Relaxed structures from a DFT study of the Ti vacancy at the coherent twin boundary through the cations on (111) in TiN (Fm-3m)

They can include metastable forms and reference structures, such as a clean host or a free molecule. Learned potentials proposed many of the starting structures, and made any amorphous part.

A guest at one site (N126Ti125), relaxed in r2SCAN:
251
Lattice="8.9782 0 0 -4.4891 7.7754 0 0 0 34.3876" pbc="T T T"
Ti 1.496 6.048 1.143
Ti 1.496 0.864 1.158
Ti 4.489 0.866 1.161
Ti 7.482 0.866 1.161
Ti -0.002 3.454 1.161
Ti 2.994 3.454 1.161
Ti 5.985 3.456 1.152
Ti -1.498 6.047 1.161
Ti 4.491 6.047 1.161
N 0.001 1.727 2.381
N 2.991 1.727 2.381
N 5.985 1.73 2.376
N -1.498 4.319 2.376
N 1.496 4.313 2.371
N 4.491 4.319 2.376
N -2.993 6.913 2.381
N -0.005 6.915 2.371
N 2.998 6.915 2.371
Ti 0.005 0.003 3.6
Ti 2.988 0.003 3.6
Ti 1.496 2.586 3.6
Ti 4.491 2.593 3.596
Ti 7.48 2.593 3.596
Ti 0.009 5.189 3.576
Ti 2.983 5.189 3.576
Ti 5.985 5.181 3.596
Ti 1.496 7.765 3.576
N 1.496 0.864 4.847
N 4.487 0.869 4.827
N 7.484 0.869 4.827
N -0.003 3.451 4.827
N 2.996 3.451 4.827
N 5.985 3.456 4.832
N -1.502 6.047 4.827
N 1.496 6.048 4.784
N 4.495 6.047 4.827
Ti 5.985 1.729 6.046
Ti -1.497 4.319 6.046
Ti 1.496 4.344 6.018
Ti 4.49 4.319 6.046
Ti 0.021 6.899 6.018
Ti 2.971 6.899 6.018
Ti 0.038 1.706 6.123
Ti 2.954 1.706 6.123
Ti -2.993 6.956 6.123
N -1.483 2.584 7.243
N 4.476 2.584 7.243
N 1.496 2.667 7.195
N -2.993 5.199 7.243
N 0.003 5.186 7.229
N 2.989 5.186 7.229
N -1.432 7.738 7.195
N 4.424 7.738 7.195
N 1.496 7.771 7.229
Ti 4.479 0.826 8.524
Ti 7.492 0.826 8.524
Ti 0.038 3.466 8.524
Ti 2.954 3.466 8.524
Ti 5.985 3.456 8.524
Ti 1.496 6.048 8.524
Ti -1.468 6.076 8.524
Ti 4.461 6.076 8.524
N -1.483 2.584 9.805
N 4.476 2.584 9.805
N -2.993 5.199 9.805
N 0.003 5.186 9.819
N 2.989 5.186 9.819
N 1.496 7.771 9.819
N 1.496 2.667 9.853
N -1.432 7.738 9.853
N 4.424 7.738 9.853
Ti 0.038 1.706 10.925
Ti 2.954 1.706 10.925
Ti -2.993 6.956 10.925
Ti 5.985 1.729 11.003
Ti -1.497 4.319 11.003
Ti 1.496 4.344 11.031
Ti 4.49 4.319 11.003
Ti 0.021 6.899 11.031
Ti 2.971 6.899 11.031
N 1.496 0.864 12.201
N 4.487 0.869 12.222
N 7.484 0.869 12.222
N -0.003 3.451 12.222
N 2.996 3.451 12.222
N 5.985 3.456 12.217
N -1.502 6.047 12.222
N 4.495 6.047 12.222
N 1.496 6.048 12.265
Ti 0.005 0.003 13.448
Ti 2.988 0.003 13.448
Ti 1.496 2.586 13.448
Ti 4.491 2.593 13.452
Ti 7.48 2.593 13.452
Ti 0.009 5.189 13.473
Ti 2.983 5.189 13.473
Ti 5.985 5.181 13.452
Ti 1.496 7.765 13.473
N 0.001 1.727 14.668
N 2.991 1.727 14.668
N 5.985 1.73 14.672
N -1.498 4.319 14.672
N 1.496 4.313 14.677
N 4.491 4.319 14.672
N -2.993 6.913 14.668
N -0.005 6.915 14.677
N 2.998 6.915 14.677
Ti 1.496 0.864 15.891
Ti 4.489 0.866 15.887
Ti 7.482 0.866 15.887
Ti -0.002 3.454 15.887
Ti 2.994 3.454 15.887
Ti 5.985 3.456 15.896
Ti -1.498 6.047 15.887
Ti 1.496 6.048 15.905
Ti 4.491 6.047 15.887
N 0 0 17.115
N 2.993 0 17.115
N 5.985 0.002 17.117
N -1.495 2.591 17.116
N 1.496 2.592 17.115
N 4.488 2.591 17.116
N -2.993 5.185 17.116
N -0.002 5.183 17.117
N 2.994 5.183 17.117
Ti 0 1.728 18.341
Ti 2.993 1.728 18.341
Ti 5.985 1.726 18.34
Ti -1.495 4.32 18.34
Ti 1.496 4.318 18.344
Ti 4.488 4.32 18.34
Ti -2.993 6.911 18.341
Ti -0.001 6.912 18.344
Ti 2.994 6.912 18.344
N 1.496 0.864 19.557
N 4.489 0.864 19.559
N 7.482 0.864 19.559
N 0 3.456 19.559
N 2.993 3.456 19.559
N 5.985 3.456 19.557
N -1.496 6.047 19.559
N 1.496 6.048 19.557
N 4.489 6.047 19.559
Ti 0.001 0.001 20.773
Ti 2.992 0.001 20.773
Ti 5.985 0 20.774
Ti -1.496 2.592 20.773
Ti 1.496 2.591 20.773
Ti 4.489 2.592 20.773
Ti -2.993 5.184 20.773
Ti 0 5.184 20.774
Ti 2.992 5.184 20.774
N 0 1.728 22.013
N 2.992 1.728 22.013
N 5.985 1.728 22.013
N -1.496 4.32 22.013
N 1.496 4.319 22.013
N 4.489 4.32 22.013
N -2.993 6.912 22.013
N 0 6.912 22.013
N 2.993 6.912 22.013
Ti 1.496 0.864 23.234
Ti 4.489 0.864 23.233
Ti 7.482 0.864 23.233
Ti 0 3.456 23.233
Ti 2.993 3.456 23.233
Ti 5.985 3.456 23.233
Ti -1.496 6.047 23.233
Ti 1.496 6.048 23.234
Ti 4.489 6.047 23.233
N 0 0 24.423
N 2.993 0 24.423
N 5.985 0 24.423
N -1.497 2.592 24.423
N 1.496 2.592 24.423
N 4.489 2.592 24.423
N -2.993 5.183 24.423
N 0 5.184 24.423
N 2.993 5.184 24.423
Ti 0 1.728 25.718
Ti 2.993 1.728 25.718
Ti 5.985 1.728 25.718
Ti -1.496 4.32 25.718
Ti 1.496 4.319 25.718
Ti 4.489 4.32 25.718
Ti -2.993 6.911 25.718
Ti 0 6.912 25.718
Ti 2.993 6.912 25.718
N 0 0 27.013
N 2.993 0 27.013
N 5.985 0 27.013
N -1.497 2.592 27.013
N 1.496 2.592 27.013
N 4.489 2.592 27.013
N -2.993 5.183 27.013
N 0 5.184 27.013
N 2.993 5.184 27.013
Ti 1.496 0.864 28.202
Ti 4.489 0.864 28.203
Ti 7.482 0.864 28.203
Ti 0 3.456 28.203
Ti 2.993 3.456 28.203
Ti 5.985 3.456 28.203
Ti -1.496 6.047 28.203
Ti 1.496 6.048 28.202
Ti 4.489 6.047 28.203
N 0 1.728 29.423
N 2.992 1.728 29.423
N 5.985 1.728 29.423
N -1.496 4.32 29.423
N 1.496 4.319 29.423
N 4.489 4.32 29.423
N -2.993 6.912 29.423
N 0 6.912 29.423
N 2.993 6.912 29.423
Ti 0.001 0.001 30.663
Ti 2.992 0.001 30.663
Ti 5.985 0 30.662
Ti -1.496 2.592 30.663
Ti 1.496 2.591 30.663
Ti 4.489 2.592 30.663
Ti -2.993 5.184 30.663
Ti 0 5.184 30.662
Ti 2.992 5.184 30.662
N 1.496 0.864 31.879
N 4.489 0.864 31.877
N 7.482 0.864 31.877
N 0 3.456 31.877
N 2.993 3.456 31.877
N 5.985 3.456 31.879
N -1.496 6.047 31.877
N 1.496 6.048 31.879
N 4.489 6.047 31.877
Ti 0 1.728 33.095
Ti 2.993 1.728 33.095
Ti 5.985 1.726 33.096
Ti -1.495 4.32 33.096
Ti 1.496 4.318 33.092
Ti 4.488 4.32 33.096
Ti -2.993 6.911 33.095
Ti -0.001 6.912 33.092
Ti 2.994 6.912 33.092
N 0 0 34.321
N 2.993 0 34.321
N 5.985 0.002 34.319
N -1.495 2.591 34.32
N 1.496 2.592 34.321
N 4.488 2.591 34.32
N -2.993 5.185 34.32
N -0.002 5.183 34.319
N 2.994 5.183 34.319

A guest at one site (N126Ti125), relaxed in r2SCAN:
251
Lattice="8.9782 0 0 -4.4891 7.7754 0 0 0 34.3876" pbc="T T T"
Ti 1.497 0.864 1.168
Ti 4.488 0.864 1.168
Ti 7.482 0.85 1.153
Ti -0.003 3.458 1.166
Ti 2.993 3.455 1.168
Ti 5.989 3.458 1.166
Ti -1.496 6.043 1.166
Ti 1.508 6.054 1.153
Ti 4.477 6.054 1.153
N 2.993 6.911 2.346
N 0.005 1.735 2.382
N 2.993 1.728 2.386
N 5.981 1.735 2.382
N -1.496 4.32 2.389
N 1.493 4.312 2.382
N 4.493 4.312 2.382
N -2.984 6.912 2.382
N -0.008 6.912 2.382
Ti 2.993 5.214 3.546
Ti 1.523 7.76 3.546
Ti 4.463 7.76 3.546
Ti 7.482 2.583 3.593
Ti 0.007 5.188 3.593
Ti 5.978 5.188 3.593
Ti 2.993 0.047 3.653
Ti 1.537 2.568 3.653
Ti 4.449 2.568 3.653
N 1.438 0.83 4.778
N 4.548 0.83 4.778
N 7.482 0.859 4.819
N 0.002 3.454 4.832
N 2.993 3.524 4.778
N 5.983 3.454 4.832
N 1.5 6.05 4.819
N 4.485 6.05 4.819
N -1.496 6.05 4.832
Ti 2.993 6.911 6.018
Ti 0.082 1.735 6.057
Ti 5.904 1.735 6.057
Ti 1.531 4.246 6.057
Ti 4.454 4.246 6.057
Ti -1.496 4.32 6.085
Ti -2.946 6.979 6.057
Ti -0.047 6.979 6.057
N 0.006 0.003 7.226
N 5.98 0.003 7.226
N 7.482 2.582 7.221
N 0.009 5.188 7.221
N 2.993 5.177 7.226
N 5.977 5.188 7.221
N 1.448 2.62 7.255
N 4.537 2.62 7.255
N -1.496 7.72 7.255
Ti 1.522 0.879 8.475
Ti 4.464 0.879 8.475
Ti 7.482 0.86 8.512
Ti 2.993 3.426 8.475
Ti -0.021 3.468 8.544
Ti 6.007 3.468 8.544
Ti -1.496 6.023 8.544
Ti 1.5 6.05 8.512
Ti 4.485 6.05 8.512
N 0.003 0.002 9.811
N 5.982 0.002 9.811
N 1.492 2.594 9.81
N 4.494 2.594 9.81
N 7.482 2.586 9.816
N 0.005 5.186 9.816
N 2.993 5.18 9.811
N 5.981 5.186 9.816
N -1.496 7.77 9.81
Ti 0 1.723 10.984
Ti 2.993 1.728 10.995
Ti 5.985 1.723 10.984
Ti -1.496 4.32 11.018
Ti 1.501 4.322 10.984
Ti 4.485 4.322 10.984
Ti -2.997 6.914 10.984
Ti 0.004 6.914 10.984
Ti 2.993 6.911 11.007
N 1.496 0.864 12.217
N 4.49 0.864 12.217
N 7.482 0.865 12.219
N 0.002 3.455 12.218
N 2.993 3.457 12.217
N 5.984 3.455 12.218
N -1.496 6.05 12.218
N 1.496 6.047 12.219
N 4.49 6.047 12.219
Ti 0.003 0.002 13.459
Ti 5.983 0.002 13.459
Ti 1.494 2.593 13.456
Ti 4.491 2.593 13.456
Ti 7.482 2.586 13.464
Ti 0.005 5.186 13.464
Ti 2.993 5.181 13.459
Ti 5.981 5.186 13.464
Ti -1.496 7.773 13.456
N 0.001 1.728 14.673
N 2.993 1.728 14.669
N 5.985 1.728 14.673
N -1.496 4.32 14.67
N 1.497 4.319 14.673
N 4.489 4.319 14.673
N -2.992 6.912 14.673
N 0 6.912 14.673
N 2.993 6.911 14.67
Ti 1.495 0.863 15.888
Ti 4.49 0.863 15.888
Ti 7.482 0.864 15.89
Ti 0 3.456 15.89
Ti 2.993 3.457 15.888
Ti 5.986 3.456 15.89
Ti -1.496 6.047 15.89
Ti 1.496 6.047 15.89
Ti 4.49 6.047 15.89
N 0 0 17.117
N 2.993 0 17.115
N 5.986 0 17.117
N -1.496 2.592 17.116
N 1.497 2.592 17.115
N 4.489 2.592 17.115
N -2.992 5.183 17.116
N 0 5.183 17.116
N 2.993 5.184 17.117
Ti 0 1.728 18.343
Ti 2.993 1.728 18.342
Ti 5.985 1.728 18.343
Ti -1.496 4.32 18.342
Ti 1.497 4.319 18.343
Ti 4.489 4.319 18.343
Ti -2.993 6.912 18.343
Ti 0 6.912 18.343
Ti 2.993 6.911 18.342
N 1.496 0.864 19.559
N 4.489 0.864 19.559
N 7.482 0.864 19.559
N 0 3.456 19.559
N 2.993 3.456 19.559
N 5.986 3.456 19.559
N -1.496 6.047 19.559
N 1.497 6.048 19.559
N 4.489 6.048 19.559
Ti 0 0 20.774
Ti 2.993 0.001 20.773
Ti 5.986 0 20.774
Ti -1.496 2.592 20.774
Ti 1.497 2.591 20.773
Ti 4.488 2.591 20.773
Ti -2.993 5.184 20.774
Ti 0 5.184 20.774
Ti 2.993 5.184 20.774
N 0 1.728 22.014
N 2.993 1.728 22.014
N 5.986 1.728 22.014
N -1.496 4.32 22.014
N 1.496 4.32 22.014
N 4.489 4.32 22.014
N -2.993 6.911 22.014
N 0 6.911 22.014
N 2.993 6.911 22.014
Ti 1.497 0.864 23.235
Ti 4.489 0.864 23.235
Ti 7.482 0.863 23.235
Ti 0 3.456 23.235
Ti 2.993 3.456 23.235
Ti 5.985 3.456 23.235
Ti -1.496 6.048 23.235
Ti 1.497 6.048 23.235
Ti 4.489 6.048 23.235
N 0 0 24.425
N 2.993 0 24.424
N 5.986 0 24.425
N -1.496 2.592 24.425
N 1.496 2.592 24.424
N 4.489 2.592 24.424
N -2.992 5.183 24.425
N 0 5.183 24.425
N 2.993 5.184 24.425
Ti 0 1.728 25.72
Ti 2.993 1.728 25.72
Ti 5.985 1.728 25.72
Ti -1.496 4.32 25.721
Ti 1.496 4.319 25.72
Ti 4.489 4.319 25.72
Ti -2.992 6.911 25.72
Ti 0 6.911 25.72
Ti 2.993 6.911 25.721
N 0 0 27.016
N 2.993 0.001 27.015
N 5.985 0 27.016
N -1.496 2.592 27.016
N 1.497 2.591 27.015
N 4.489 2.591 27.015
N -2.993 5.184 27.016
N 0 5.184 27.016
N 2.993 5.183 27.016
Ti 1.496 0.864 28.205
Ti 4.489 0.864 28.205
Ti 7.482 0.863 28.203
Ti 0.002 3.455 28.204
Ti 2.993 3.456 28.205
Ti 5.983 3.455 28.204
Ti -1.496 6.05 28.204
Ti 1.497 6.048 28.203
Ti 4.489 6.048 28.203
N -0.001 1.729 29.425
N 2.993 1.728 29.425
N 5.986 1.729 29.425
N -1.496 4.32 29.425
N 1.495 4.32 29.425
N 4.49 4.32 29.425
N -2.992 6.91 29.425
N 0 6.91 29.425
N 2.993 6.911 29.428
Ti 0.003 0.002 30.662
Ti 2.993 0.001 30.667
Ti 5.982 0.002 30.662
Ti 1.497 2.591 30.667
Ti 4.488 2.591 30.667
Ti 7.482 2.589 30.67
Ti 0.002 5.185 30.67
Ti 2.993 5.18 30.662
Ti 5.983 5.185 30.67
N 1.495 0.863 31.882
N 4.491 0.863 31.882
N 7.482 0.864 31.88
N 0.001 3.455 31.879
N 2.993 3.458 31.882
N 5.985 3.455 31.879
N -1.496 6.049 31.879
N 1.496 6.047 31.88
N 4.489 6.047 31.88
Ti 0.001 1.734 33.099
Ti 2.993 1.728 33.097
Ti 5.984 1.734 33.099
Ti -1.496 4.32 33.088
Ti 1.492 4.316 33.099
Ti 4.494 4.316 33.099
Ti -2.987 6.91 33.099
Ti -0.006 6.91 33.099
Ti 2.993 6.911 33.086
N 0.005 0.003 34.315
N 2.993 0.001 34.328
N 5.98 0.003 34.315
N -1.496 2.593 34.323
N 1.498 2.591 34.328
N 4.488 2.591 34.328
N -2.992 5.183 34.323
N -0.001 5.183 34.323
N 2.993 5.178 34.315

A guest at one site (N126Ti125), relaxed in r2SCAN:
251
Lattice="8.9782 0 0 -4.4891 7.7754 0 0 0 34.3876" pbc="T T T"
Ti 0 3.49 1.112
Ti -1.467 6.03 1.112
Ti 1.467 6.03 1.112
Ti 1.461 0.843 1.222
Ti 7.517 0.843 1.222
Ti 4.489 0.857 1.164
Ti 2.987 3.459 1.164
Ti 5.991 3.459 1.164
Ti 4.489 6.089 1.222
N 0 1.776 2.339
N -2.951 6.887 2.339
N 2.951 6.887 2.339
N 2.994 1.729 2.377
N 5.984 1.729 2.377
N -1.5 4.318 2.377
N 1.5 4.318 2.377
N 4.489 4.318 2.377
N 0 6.915 2.377
Ti -1.457 2.529 3.577
Ti 1.457 2.529 3.577
Ti 4.489 2.592 3.61
Ti -3.028 5.249 3.577
Ti 0 5.184 3.562
Ti 3.028 5.249 3.577
Ti -1.57 7.773 3.577
Ti 1.57 7.773 3.577
N 1.549 0.894 4.849
N 4.489 0.867 4.822
N 7.429 0.894 4.849
N 0 3.459 4.81
N 2.995 3.454 4.822
N 5.983 3.454 4.822
N -1.493 6.046 4.81
N 1.493 6.046 4.81
N 4.489 5.987 4.849
Ti 0 1.687 5.965
Ti -1.503 4.316 6.032
Ti 1.503 4.316 6.032
Ti -3.028 6.932 5.965
Ti 0 6.919 6.032
Ti 3.028 6.932 5.965
Ti 3.004 1.734 6.096
Ti 5.974 1.734 6.096
Ti 4.489 4.307 6.096
N 0 0 7.214
N -1.488 2.589 7.217
N 1.488 2.589 7.217
N -2.991 5.192 7.217
N 0 5.184 7.213
N 2.991 5.192 7.217
N -1.503 7.77 7.217
N 1.503 7.77 7.217
N 4.489 2.592 7.258
Ti 1.494 0.862 8.512
Ti 4.489 0.86 8.523
Ti 7.484 0.862 8.512
Ti 0 3.454 8.506
Ti 2.989 3.458 8.523
Ti 5.989 3.458 8.523
Ti -1.498 6.048 8.506
Ti 1.498 6.048 8.506
Ti 4.489 6.05 8.512
N 0 0 9.804
N 2.991 0.002 9.809
N 5.988 0.002 9.809
N 1.497 2.589 9.809
N 4.489 2.592 9.825
N 7.481 2.589 9.809
N 0 5.184 9.807
N 2.996 5.184 9.809
N 5.983 5.184 9.809
Ti 0 1.728 10.998
Ti 2.991 1.727 11.008
Ti 5.987 1.727 11.008
Ti -1.495 4.32 11.001
Ti 1.495 4.32 11.001
Ti 4.489 4.321 11.008
Ti -2.993 6.911 10.998
Ti 0 6.91 11.001
Ti 2.993 6.911 10.998
N 1.496 0.864 12.222
N 4.489 0.863 12.221
N 7.482 0.864 12.222
N 0 3.456 12.219
N 2.992 3.456 12.221
N 5.986 3.456 12.221
N -1.496 6.048 12.219
N 1.496 6.048 12.219
N 4.489 6.048 12.222
Ti 0 0 13.458
Ti -1.496 2.593 13.46
Ti 1.496 2.593 13.46
Ti 4.489 2.592 13.462
Ti -2.991 5.183 13.46
Ti 0 5.184 13.459
Ti 2.991 5.183 13.46
Ti -1.496 7.774 13.46
Ti 1.496 7.774 13.46
N 0 1.728 14.676
N 2.992 1.728 14.676
N 5.986 1.728 14.676
N -1.496 4.32 14.676
N 1.496 4.32 14.676
N 4.489 4.32 14.676
N -2.993 6.912 14.676
N 0 6.911 14.676
N 2.993 6.912 14.676
Ti 1.497 0.864 15.894
Ti 4.489 0.864 15.894
Ti 7.482 0.864 15.894
Ti 0 3.456 15.893
Ti 2.993 3.456 15.894
Ti 5.986 3.456 15.894
Ti -1.496 6.047 15.893
Ti 1.496 6.047 15.893
Ti 4.489 6.047 15.894
N 0 0 17.119
N 2.993 0 17.119
N 5.985 0 17.119
N -1.496 2.592 17.119
N 1.496 2.592 17.119
N 4.489 2.592 17.118
N -2.993 5.183 17.119
N 0 5.184 17.119
N 2.993 5.183 17.119
Ti 0 1.728 18.344
Ti 2.993 1.728 18.345
Ti 5.986 1.728 18.345
Ti -1.496 4.32 18.344
Ti 1.496 4.32 18.344
Ti 4.489 4.32 18.345
Ti -2.993 6.912 18.344
Ti 0 6.911 18.344
Ti 2.993 6.912 18.344
N 1.496 0.864 19.562
N 4.489 0.864 19.562
N 7.482 0.864 19.562
N 0 3.456 19.562
N 2.993 3.456 19.562
N 5.985 3.456 19.562
N -1.496 6.048 19.562
N 1.496 6.048 19.562
N 4.489 6.047 19.562
Ti 0 0 20.777
Ti 2.993 0 20.777
Ti 5.985 0 20.777
Ti -1.496 2.592 20.777
Ti 1.496 2.592 20.777
Ti 4.489 2.592 20.777
Ti -2.993 5.184 20.777
Ti 0 5.184 20.777
Ti 2.993 5.184 20.777
N 0 1.728 22.016
N 2.993 1.728 22.016
N 5.985 1.728 22.016
N -1.497 4.32 22.016
N 1.497 4.32 22.016
N 4.489 4.32 22.016
N -2.993 6.911 22.016
N 0 6.912 22.016
N 2.993 6.911 22.016
Ti 1.496 0.864 23.237
Ti 4.489 0.864 23.238
Ti 7.482 0.864 23.237
Ti 0 3.456 23.237
Ti 2.993 3.456 23.238
Ti 5.985 3.456 23.238
Ti -1.496 6.047 23.237
Ti 1.496 6.047 23.237
Ti 4.489 6.048 23.237
N 0 0 24.426
N 2.992 0 24.426
N 5.986 0 24.426
N -1.496 2.592 24.426
N 1.496 2.592 24.426
N 4.489 2.592 24.427
N -2.993 5.184 24.426
N 0 5.184 24.427
N 2.993 5.184 24.426
Ti 0 1.728 25.721
Ti 2.993 1.728 25.721
Ti 5.985 1.728 25.721
Ti -1.496 4.32 25.722
Ti 1.496 4.32 25.722
Ti 4.489 4.319 25.721
Ti -2.993 6.911 25.721
Ti 0 6.911 25.722
Ti 2.993 6.911 25.721
N 0 0 27.016
N 2.993 0.001 27.016
N 5.985 0.001 27.016
N -1.497 2.592 27.016
N 1.497 2.592 27.016
N 4.489 2.592 27.018
N -2.993 5.183 27.016
N 0 5.184 27.019
N 2.993 5.183 27.016
Ti 1.497 0.864 28.207
Ti 4.489 0.865 28.213
Ti 7.482 0.864 28.207
Ti 0 3.453 28.2
Ti 2.993 3.455 28.213
Ti 5.985 3.455 28.213
Ti -1.498 6.049 28.2
Ti 1.498 6.049 28.2
Ti 4.489 6.047 28.207
N 0 1.73 29.428
N 2.992 1.727 29.425
N 5.987 1.727 29.425
N -1.496 4.32 29.426
N 1.496 4.32 29.426
N 4.489 4.321 29.425
N -2.991 6.91 29.428
N 0 6.911 29.426
N 2.991 6.91 29.428
Ti 0 0 30.672
Ti 2.991 0.009 30.668
Ti 5.987 0.009 30.668
Ti 1.503 2.586 30.668
Ti 4.489 2.592 30.66
Ti 7.475 2.586 30.668
Ti 0 5.184 30.661
Ti 3.002 5.181 30.668
Ti 5.977 5.181 30.668
N 1.494 0.863 31.886
N 4.489 0.862 31.883
N 7.484 0.863 31.886
N 0 3.451 31.875
N 2.991 3.457 31.883
N 5.987 3.457 31.883
N -1.501 6.05 31.875
N 1.501 6.05 31.875
N 4.489 6.05 31.886
Ti 0 1.732 33.096
Ti 2.993 1.728 33.101
Ti 5.985 1.728 33.101
Ti -1.487 4.325 33.096
Ti 1.487 4.325 33.096
Ti 4.489 4.32 33.101
Ti -2.989 6.909 33.096
Ti 0 6.901 33.096
Ti 2.989 6.909 33.096
N 0 0 34.326
N 2.988 0.005 34.326
N 5.99 0.005 34.326
N 1.499 2.585 34.326
N 4.489 2.592 34.329
N 7.48 2.585 34.326
N 0 5.184 34.283
N 3 5.185 34.326
N 5.979 5.185 34.326
